Relaxed structures: Ti2PSe2

In Ti2PSe2, a fraction x of the Ti atoms was replaced by Zr. Every composition used one cell of 10 atoms with 4 of these sites, and the atoms and the lattice relaxed.

Ti2PSe2 (C2/m), relaxed in r2SCAN+D3(BJ) (our DFT code):
{"group": "C2/m", "cell": {"a": 6.068, "b": 3.505, "c": 9.117, "beta": 102.8}, "sites": [["P", "2a", 0, 0, 0], ["Se", "4i", 0.2222, 0, 0.6667], ["Ti", "4i", 0.1138, 0.5, 0.8411]]}

Ti2PSe2 (C2/m), relaxed in rVV10 (our DFT code):
{"group": "C2/m", "cell": {"a": 6.155, "b": 3.556, "c": 9.197, "beta": 102.84}, "sites": [["P", "2a", 0, 0, 0], ["Se", "4i", 0.2219, 0, 0.6651], ["Ti", "4i", 0.1142, 0.5, 0.8417]]}

Ti2PSe2 (C2/m), relaxed in vdW-DF3-opt1 (Quantum ESPRESSO):
{"group": "C2/m", "cell": {"a": 6.046, "b": 3.494, "c": 9.031, "beta": 102.82}, "sites": [["P", "2a", 0, 0, 0], ["Se", "4i", 0.2212, 0, 0.6625], ["Ti", "4i", 0.1139, 0.5, 0.8406]]}

Ti2PSe2 (C2/m), relaxed in HSE06+D3(BJ) (our DFT code):
{"group": "C2/m", "cell": {"a": 5.949, "b": 3.437, "c": 8.83, "beta": 102.94}, "sites": [["P", "2a", 0, 0, 0], ["Se", "4i", 0.2193, 0, 0.6577], ["Ti", "4i", 0.1129, 0.5, 0.8381]]}

ZrTi3P2Se4 (Pm), relaxed in rVV10 (our DFT code):
{"group": "Pm", "cell": {"a": 6.258, "b": 3.616, "c": 9.283, "beta": 102.98}, "sites": [["P", "1a", 0.991, 0, 0.9953], ["P", "1b", 0.5049, 0.5, 0.992], ["Se", "1a", 0.22, 0, 0.6686], ["Se", "1a", 0.7931, 0, 0.3362], ["Se", "1b", 0.2679, 0.5, 0.3448], ["Se", "1b", 0.7242, 0.5, 0.6654], ["Ti", "1a", 0.6124, 0, 0.8362], ["Ti", "1b", 0.1136, 0.5, 0.8425], ["Ti", "1b", 0.885, 0.5, 0.1556], ["Zr", "1a", 0.388, 0, 0.1633]]}

ZrTiPSe2 (P2/m), relaxed in rVV10 (our DFT code):
{"group": "P2/m", "cell": {"a": 6.367, "b": 3.675, "c": 9.362, "beta": 103.13}, "sites": [["P", "1a", 0, 0, 0], ["P", "1e", 0.5, 0.5, 0], ["Se", "2m", 0.2049, 0, 0.6678], ["Se", "2n", 0.2649, 0.5, 0.3444], ["Ti", "2n", 0.1159, 0.5, 0.8459], ["Zr", "2m", 0.3898, 0, 0.17]]}

ZrTiPSe2 (P2/m), relaxed in vdW-DF3-opt1 (Quantum ESPRESSO):
{"group": "P2/m", "cell": {"a": 6.256, "b": 3.608, "c": 9.222, "beta": 103.09}, "sites": [["P", "1a", 0, 0, 0], ["P", "1e", 0.5, 0.5, 0], ["Se", "2m", 0.2038, 0, 0.6661], ["Se", "2n", 0.2643, 0.5, 0.3462], ["Ti", "2n", 0.1155, 0.5, 0.8453], ["Zr", "2m", 0.3899, 0, 0.1701]]}

ZrTiPSe2 (P2/m), relaxed in HSE06+D3(BJ) (our DFT code):
{"group": "P2/m", "cell": {"a": 6.18, "b": 3.559, "c": 9.011, "beta": 103.33}, "sites": [["P", "1a", 0, 0, 0], ["P", "1e", 0.5, 0.5, 0], ["Se", "2m", 0.2007, 0, 0.6612], ["Se", "2n", 0.2658, 0.5, 0.3522], ["Ti", "2n", 0.1145, 0.5, 0.842], ["Zr", "2m", 0.3908, 0, 0.1736]]}

Zr3TiP2Se4 (Pm), relaxed in rVV10 (our DFT code):
{"group": "Pm", "cell": {"a": 6.451, "b": 3.726, "c": 9.441, "beta": 103.18}, "sites": [["P", "1a", 0.0042, 0, 0.9927], ["P", "1b", 0.4919, 0.5, 0.9955], ["Se", "1a", 0.2073, 0, 0.6678], ["Se", "1a", 0.784, 0, 0.3421], ["Se", "1b", 0.2793, 0.5, 0.3454], ["Se", "1b", 0.7339, 0.5, 0.659], ["Ti", "1b", 0.1147, 0.5, 0.8412], ["Zr", "1a", 0.3885, 0, 0.1663], ["Zr", "1a", 0.6094, 0, 0.8303], ["Zr", "1b", 0.8868, 0.5, 0.1596]]}

Zr2PSe2 (C2/m), relaxed in vdW-DF3-opt1 (Quantum ESPRESSO):
{"group": "C2/m", "cell": {"a": 6.423, "b": 3.709, "c": 9.397, "beta": 103.09}, "sites": [["P", "2a", 0, 0, 0], ["Se", "4i", 0.2194, 0, 0.6566], ["Zr", "4i", 0.1121, 0.5, 0.8347]]}
